Relaxed point defects in MgIn2SnAs4 (I-42m)

Each is one defect in a periodic cell, named by the atoms that it adds and removes. Nearby atoms may have rearranged, and its site needn't be the most stable one. Unless it was free, the lattice is the bulk crystal's, which may come from another functional.

One interstitial N atom (As24In12Mg6NSn6, charge -3), loosely relaxed in r2SCAN+rVV10:
49
Lattice="3.0373 -9.112 -6.0099 3.0373 9.112 -6.0099 9.112 -3.0373 6.0099" pbc="T T T"
In 5.831 -3.238 -9.273
In 9.066 -0.107 -8.964
In 5.995 2.981 -8.966
As 7.43 -1.631 -7.577
As 4.596 -4.564 -7.3
As 4.366 1.682 -7.32
Mg 9.093 -3.093 -6.189
Sn 5.983 -0.004 -6.094
Mg 9.053 2.985 -5.999
Sn 6.083 -6.107 -5.914
As 10.58 -1.589 -4.651
As 7.492 1.484 -4.572
As 4.539 -7.647 -4.471
As 7.659 -4.548 -4.541
As 13.67 -4.296 -4.516
As 4.53 -1.533 -4.53
As 4.74 4.54 -4.511
In 9.084 -0.036 -3.179
In 6.098 -3.051 -3.069
In 9.061 -6.136 -2.997
In 12.115 -2.921 -2.965
In 2.989 -0.063 -2.985
In 6.189 3.085 -2.913
In 9.115 6.056 -2.919
As 10.753 -10.5 -1.669
As 10.583 1.477 -1.717
As 4.592 -4.578 -1.538
As 10.638 -4.614 -1.52
As 7.609 -1.527 -1.53
As 4.509 1.529 -1.516
As 7.543 -7.638 -1.439
As 1.497 -1.582 -1.429
As 7.755 4.454 -1.341
Mg 12.118 -12.044 -0.09
Sn 9.154 -9.2 -0.075
Mg 6.032 -0.009 -0.1
Mg 12.134 -6.095 0.026
Sn 3.134 -3.055 0.021
Sn 9.075 -3.131 -0.046
Mg 11.826 0.331 0.273
Sn 9.421 2.779 0.291
As 10.625 -7.641 1.442
As 10.607 -1.701 1.435
As 7.41 1.49 1.428
As 7.525 -4.588 1.451
As 4.623 -1.49 1.484
N 10.673 1.546 1.453
In 9.378 0.282 2.733
In 9.108 -6.094 2.934

One interstitial N atom (As24In12Mg6NSn6, charge -1), loosely relaxed in r2SCAN+rVV10:
49
Lattice="3.0373 -9.112 -6.0099 3.0373 9.112 -6.0099 9.112 -3.0373 6.0099" pbc="T T T"
In 6.107 -2.866 -9.095
In 9.18 -0.047 -8.77
In 6.007 3.051 -8.744
As 4.558 -4.423 -7.645
As 7.617 -1.616 -7.327
As 4.442 1.503 -7.282
Sn 5.992 -6.099 -6.245
Mg 9.063 -3.183 -5.873
Sn 12.186 -0.06 -5.917
Sn 6.07 -0.038 -5.949
N 4.625 -7.457 -5.706
As 13.814 -4.351 -4.694
As 7.455 -4.721 -4.511
As 4.523 -1.573 -4.524
As 10.622 -1.587 -4.472
As 7.651 1.499 -4.546
As 4.573 4.613 -4.517
As 4.198 -7.965 -3.965
In 6.139 3.061 -3.065
In 9.11 -6.126 -3.013
In 6.043 -3.088 -3.004
In 12.243 -3.056 -2.991
In 3.036 -0.013 -3.019
In 9.119 -0.026 -2.969
In 12.172 2.991 -3.021
As 4.612 1.534 -1.598
As 10.587 -10.606 -1.516
As 10.645 -4.586 -1.498
As 1.527 -1.549 -1.516
As 7.559 -1.544 -1.473
As 10.634 1.517 -1.461
As 7.581 4.587 -1.473
As 7.69 -7.593 -1.354
As 4.567 -4.511 -1.355
Mg 0.248 0.269 -0.219
Mg 6.11 -6.076 0.01
Mg 12.143 -6.132 -0.022
Sn 9.117 -3.054 -0.007
Sn 3.047 -2.953 0.047
Mg 6.048 0.036 -0.047
Sn 9.167 3.117 0.01
Mg 12.078 0.051 0.124
As 7.585 1.549 1.398
As 10.706 -7.656 1.539
As 7.597 -4.564 1.502
As 10.569 -1.515 1.529
As 4.555 -1.412 1.512
In 6.041 -3.01 2.983
In 9.044 0.062 3.004

One interstitial N atom (As24In12Mg6NSn6, charge +1), loosely relaxed in r2SCAN+rVV10:
49
Lattice="3.0373 -9.112 -6.0099 3.0373 9.112 -6.0099 9.112 -3.0373 6.0099" pbc="T T T"
In 6.01 -3.009 -8.997
As 4.763 1.345 -7.629
As 4.477 -4.515 -7.487
As 7.691 -1.62 -7.521
Sn 6.032 -6.063 -6.072
Sn 6.191 -0.105 -6.056
Mg 3.811 3.036 -6.058
Mg 9.126 -3.111 -5.986
Sn 12.093 0.01 -5.966
Mg 9.064 3.063 -5.945
As 4.592 -7.639 -4.592
As 7.469 -4.499 -4.561
As 4.464 -1.463 -4.639
As 13.635 -4.509 -4.498
As 10.594 -1.56 -4.511
As 7.573 1.492 -4.519
As 4.691 4.772 -4.486
In 2.967 0.21 -3.266
In 3.119 -6.103 -3.087
In 5.881 -3.033 -3.064
In 6.097 -9.117 -3.011
In 8.901 -6.016 -2.972
In 8.945 -0.179 -3.033
In 6.107 3.091 -3.019
In 9.099 6.098 -2.988
In 12.061 -3.053 -2.943
In 12.127 2.833 -2.739
As 1.517 -1.405 -1.586
As 4.494 1.579 -1.602
As 10.526 -4.588 -1.469
As 7.416 -1.621 -1.478
As 7.623 4.543 -1.461
As 10.591 -10.611 -1.435
As 7.5 -7.581 -1.401
As 4.509 -4.562 -1.448
As 10.317 1.185 -1.191
Sn 3.106 -2.853 -0.053
N 10.979 -0.188 -0.124
Mg 6.031 0.083 -0.114
Mg 12.036 -6.083 0.012
Sn 8.931 -3.158 -0.002
Mg 12.124 6.067 -0.019
Sn 9.021 3.063 0.154
As 10.29 -1.243 1.236
As 4.656 -1.424 1.47
As 7.365 1.605 1.503
As 10.584 -7.614 1.556
As 7.565 -4.69 1.671
In 8.898 0.158 3.047

One interstitial N atom (As24In12Mg6NSn6, charge +3), loosely relaxed in r2SCAN+rVV10:
49
Lattice="3.0373 -9.112 -6.0099 3.0373 9.112 -6.0099 9.112 -3.0373 6.0099" pbc="T T T"
Mg 6.075 -0.042 -11.896
In 9.121 -0.025 -8.948
In 6.125 2.972 -8.881
In 6.166 -3.117 -8.843
As 4.579 -4.601 -7.384
As 7.617 -1.503 -7.38
As 4.421 1.709 -7.329
Mg 9.139 -3.156 -6.059
Sn 5.924 -0.023 -6.012
Sn 12.146 0.012 -5.993
Sn 6.066 -6.111 -5.898
Mg 3.052 -3.095 -5.95
As 10.737 -1.694 -4.606
As 7.519 1.505 -4.604
As 7.665 -4.594 -4.504
As 4.528 -1.566 -4.464
As 4.538 4.565 -4.524
As 4.553 -7.639 -4.433
As 13.798 -4.504 -4.24
In 8.85 -0.401 -3.396
In 6.117 -3.064 -2.992
In 3.078 0.055 -2.992
In 5.943 2.912 -3.034
In 9.077 -6.079 -2.864
In 12.186 -3.006 -2.809
As 9.802 2.303 -2.272
As 8.061 4.042 -1.618
As 7.552 -7.604 -1.387
As 4.612 -4.556 -1.432
As 10.665 -4.595 -1.396
As 7.607 -1.508 -1.425
As 1.586 -1.447 -1.359
As 4.557 1.485 -1.361
As 10.664 -10.685 -1.321
N 10.393 1.79 -0.675
Mg 11.817 0.399 -0.053
Mg 6.104 -6.051 0.048
Sn 9.229 -2.968 -0.003
Sn 3.112 -3.045 0.06
Mg 6.112 0.003 0.07
Sn 9.183 2.965 0.632
As 7.655 -4.483 1.464
As 10.702 -1.424 1.486
As 10.672 -7.697 1.551
As 4.599 -1.525 1.571
As 7.532 1.383 1.752
In 9.494 -5.786 2.786
In 6.181 -2.981 3.051
In 9.172 -0.117 3.168

One interstitial N atom (As24In12Mg6NSn6, charge -2, atomic moments summing to 0.6 μB), loosely relaxed in r2SCAN+rVV10:
49
Lattice="3.0373 -9.112 -6.0099 3.0373 9.112 -6.0099 9.112 -3.0373 6.0099" pbc="T T T"
In 5.887 -3.166 -9.3
In 9.068 -0.089 -8.994
In 6.007 2.976 -8.967
As 7.456 -1.619 -7.572
As 4.521 -4.565 -7.456
As 4.411 1.673 -7.293
Mg 9.111 -3.065 -6.144
Sn 6.022 -0.013 -6.063
Sn 6.05 -6.093 -6.012
Mg 9.055 2.979 -5.992
As 7.614 -4.554 -4.595
As 4.526 -1.56 -4.559
As 10.589 -1.549 -4.598
As 4.545 -7.62 -4.504
As 13.67 -4.268 -4.505
As 7.542 1.472 -4.526
As 4.779 4.551 -4.468
In 6.083 -3.069 -3.078
In 9.103 -0.032 -3.062
In 9.011 -6.138 -3.029
In 2.993 -0.093 -3.005
In 12.118 -2.901 -2.926
In 6.216 3.065 -2.892
In 9.126 6.055 -2.925
As 10.737 -10.507 -1.656
As 10.596 -4.613 -1.561
As 4.499 1.523 -1.552
As 10.651 1.465 -1.571
As 4.593 -4.591 -1.529
As 7.579 -1.553 -1.514
As 7.534 -7.639 -1.446
As 1.511 -1.575 -1.417
As 7.756 4.475 -1.331
Sn 9.149 -9.18 -0.065
Mg 6.001 -0.017 -0.111
Mg 12.103 -6.073 -0.034
Sn 9.045 -3.165 -0.05
Sn 3.142 -3.057 0.016
Sn 9.36 2.873 0.302
Mg 11.927 0.265 0.366
As 10.643 -7.632 1.447
As 10.598 -1.737 1.416
As 7.387 1.511 1.389
N 10.663 1.564 1.409
As 7.527 -4.624 1.487
As 4.624 -1.501 1.488
In 9.284 0.2 2.648
In 9.133 -6.102 2.977
Mg 9.094 -2.926 5.913

One interstitial N atom (As24In12Mg6NSn6, atomic moments summing to 0.6 μB), loosely relaxed in r2SCAN+rVV10:
49
Lattice="3.0373 -9.112 -6.0099 3.0373 9.112 -6.0099 9.112 -3.0373 6.0099" pbc="T T T"
In 6.086 -2.91 -9.1
In 9.249 -0.043 -8.707
In 5.958 3.124 -8.695
As 4.55 -4.474 -7.623
As 7.599 -1.602 -7.366
As 4.452 1.474 -7.327
Sn 6.044 -6.093 -6.231
Mg 9.132 3.037 -5.971
Mg 9.071 -3.158 -5.9
Sn 12.198 -0.055 -5.911
Sn 6.078 -0.032 -5.948
N 4.607 -7.43 -5.606
As 13.795 -4.396 -4.696
As 7.474 -4.701 -4.509
As 4.531 -1.576 -4.543
As 10.62 -1.578 -4.488
As 7.634 1.502 -4.529
As 4.563 4.59 -4.522
As 4.171 -8.008 -3.921
In 3.029 -0.028 -3.05
In 9.131 -6.12 -3.024
In 6.05 -3.07 -3.01
In 12.221 -3.08 -3.027
In 9.121 -0.027 -2.977
In 12.161 3.016 -3.004
In 6.119 3.057 -3.045
As 4.598 1.495 -1.591
As 10.588 -10.589 -1.531
As 10.654 -4.591 -1.504
As 1.526 -1.523 -1.5
As 7.568 -1.542 -1.479
As 10.632 1.516 -1.473
As 7.575 4.588 -1.481
As 7.715 -7.551 -1.326
As 4.583 -4.494 -1.349
Mg 0.21 0.277 -0.206
Mg 12.152 -6.128 -0.031
Sn 9.119 -3.061 -0.027
Mg 6.062 0.022 -0.045
Sn 9.155 3.106 -0.014
Sn 3.028 -2.95 0.064
Mg 12.09 0.045 0.086
As 7.589 1.548 1.389
As 10.707 -7.633 1.541
As 7.603 -4.553 1.498
As 10.586 -1.526 1.492
As 4.549 -1.407 1.518
In 6.046 -3.016 2.984
In 9.057 0.043 2.962

One interstitial N atom (As24In12Mg6NSn6, charge +2, atomic moments summing to 0.6 μB), loosely relaxed in r2SCAN+rVV10:
49
Lattice="3.0373 -9.112 -6.0099 3.0373 9.112 -6.0099 9.112 -3.0373 6.0099" pbc="T T T"
Mg 6.073 -0.06 -11.923
In 9.133 -0.007 -8.969
In 6.161 -3.117 -8.867
In 6.087 3.009 -8.923
As 4.568 -4.592 -7.403
As 7.539 -1.427 -7.429
As 4.382 1.738 -7.37
Mg 3.057 -3.045 -5.987
Sn 5.884 0.045 -6.033
Sn 6.047 -6.113 -5.921
Mg 8.927 -2.919 -5.896
Sn 6.12 6.053 -5.948
As 7.502 1.508 -4.659
As 10.718 -1.632 -4.592
As 7.629 -4.608 -4.491
As 4.528 -1.54 -4.482
As 4.535 -7.638 -4.45
As 4.615 4.538 -4.436
As 13.789 -4.502 -4.255
In 8.945 -0.199 -3.312
In 6.112 -3.026 -2.991
In 3.046 -0.001 -2.954
In 6.037 2.869 -2.97
In 12.176 -2.983 -2.857
In 9.078 -6.061 -2.848
As 10.077 2.071 -2.189
As 8.289 3.824 -1.748
As 4.589 -4.536 -1.463
As 7.607 -1.448 -1.473
As 7.544 -7.589 -1.385
As 10.661 -4.542 -1.417
As 1.529 -1.516 -1.386
As 4.546 1.463 -1.352
As 10.64 -10.708 -1.345
N 10.492 1.675 -0.475
Sn 9.118 -9.098 0
Mg 6.064 -6.027 0.03
Sn 9.201 -2.921 -0.036
Mg 6.104 -0.016 0.092
Mg 11.908 0.326 0.102
Sn 9.208 2.935 0.614
As 7.663 -4.457 1.366
As 10.69 -7.651 1.483
As 10.684 -1.469 1.534
As 4.591 -1.558 1.582
As 7.514 1.402 1.757
In 9.34 -5.869 2.786
In 6.192 -3.057 3.026
In 9.143 -0.117 3.161
